Relaxed point defects in Ga2Cu2Li4Se5S3Rb4 (C2)

Each is one defect in a periodic cell, named by the atoms that it adds and removes. Nearby atoms may have rearranged, and its site needn't be the most stable one. Unless it was free, the lattice is the bulk crystal's, which may come from another functional.

One Ga vacancy (Cu8Ga7Li16Rb16S12Se20, net moment 3 μB), relaxed in r2SCAN:
79
Lattice="11.6374 0 -0.0031 -17.456 11.6256 0.0047 -17.4376 0 13.8839" pbc="T T T"
Ga 5.819 0.003 -0.002
Cu 8.92 0.044 0.045
Cu 0 2.741 0
Li 5.819 2.837 -0.002
Li -2.891 2.879 0.023
Ga 0 5.721 0
Ga -5.819 5.853 0.002
Li -11.637 8.702 0.003
Li -8.667 8.698 0.009
Cu -5.819 8.868 0.002
Li -2.915 5.79 0.064
S 7.236 1.296 1.275
S -1.339 4.377 1.31
S -4.488 7.217 1.292
Se 1.403 1.418 1.352
Se -7.186 4.417 1.399
Se -10.262 7.142 1.409
Se -7.208 10.222 1.352
Se -13.067 10.266 1.406
Rb -1.423 1.457 3.372
Rb -4.302 4.345 3.449
Rb -16.026 10.211 3.391
Rb 4.362 1.469 3.468
Rb -10.212 4.325 3.494
Rb -13.094 7.203 3.474
Rb -7.278 7.259 3.468
Rb -10.174 10.162 3.458
Se -4.277 1.418 5.523
Se -15.923 7.149 5.542
Se -18.976 10.222 5.52
Se -13.122 10.255 5.522
S 1.528 1.321 5.633
S -13.175 4.406 5.596
Se -7.333 4.412 5.552
S -10.064 7.191 5.624
Ga -8.719 0.01 6.942
Ga -2.9 0.007 6.94
Cu 0.004 0.033 6.884
Li -8.719 2.842 6.942
Li -11.665 2.862 6.868
Cu -2.9 3 6.94
Ga -14.537 5.724 6.944
Li -11.624 5.791 6.869
Ga -8.719 5.846 6.942
Cu -20.356 8.653 6.945
Li -14.537 8.707 6.944
Li -11.556 8.707 6.909
Cu -5.805 0.033 6.997
Li -5.773 2.862 7.016
Li -17.451 5.791 7.018
Li -17.519 8.707 6.978
S -7.329 1.321 8.248
S -15.9 4.406 8.291
Se -10.104 4.412 8.332
Se -13.152 7.149 8.345
S -19.011 7.191 8.263
Se -1.524 1.418 8.358
Se -21.736 10.222 8.371
Se -15.953 10.255 8.365
Rb -10.162 1.469 10.413
Rb -18.863 4.325 10.393
Rb -13.136 4.345 10.435
Rb -15.98 7.203 10.413
Rb -21.797 7.259 10.42
Rb -18.901 10.162 10.429
Rb -4.377 1.457 10.508
Rb -24.686 10.211 10.499
Se -7.204 1.418 12.529
Se -21.889 4.417 12.488
Se -18.813 7.142 12.478
Se -21.867 10.222 12.535
Se -27.645 10.266 12.484
S -13.036 1.296 12.606
S -16.098 4.377 12.574
S -24.587 7.217 12.595
Cu -14.72 0.044 13.836
Li -14.522 5.79 13.82
Li -14.546 2.879 13.861
Li -20.408 8.698 13.878
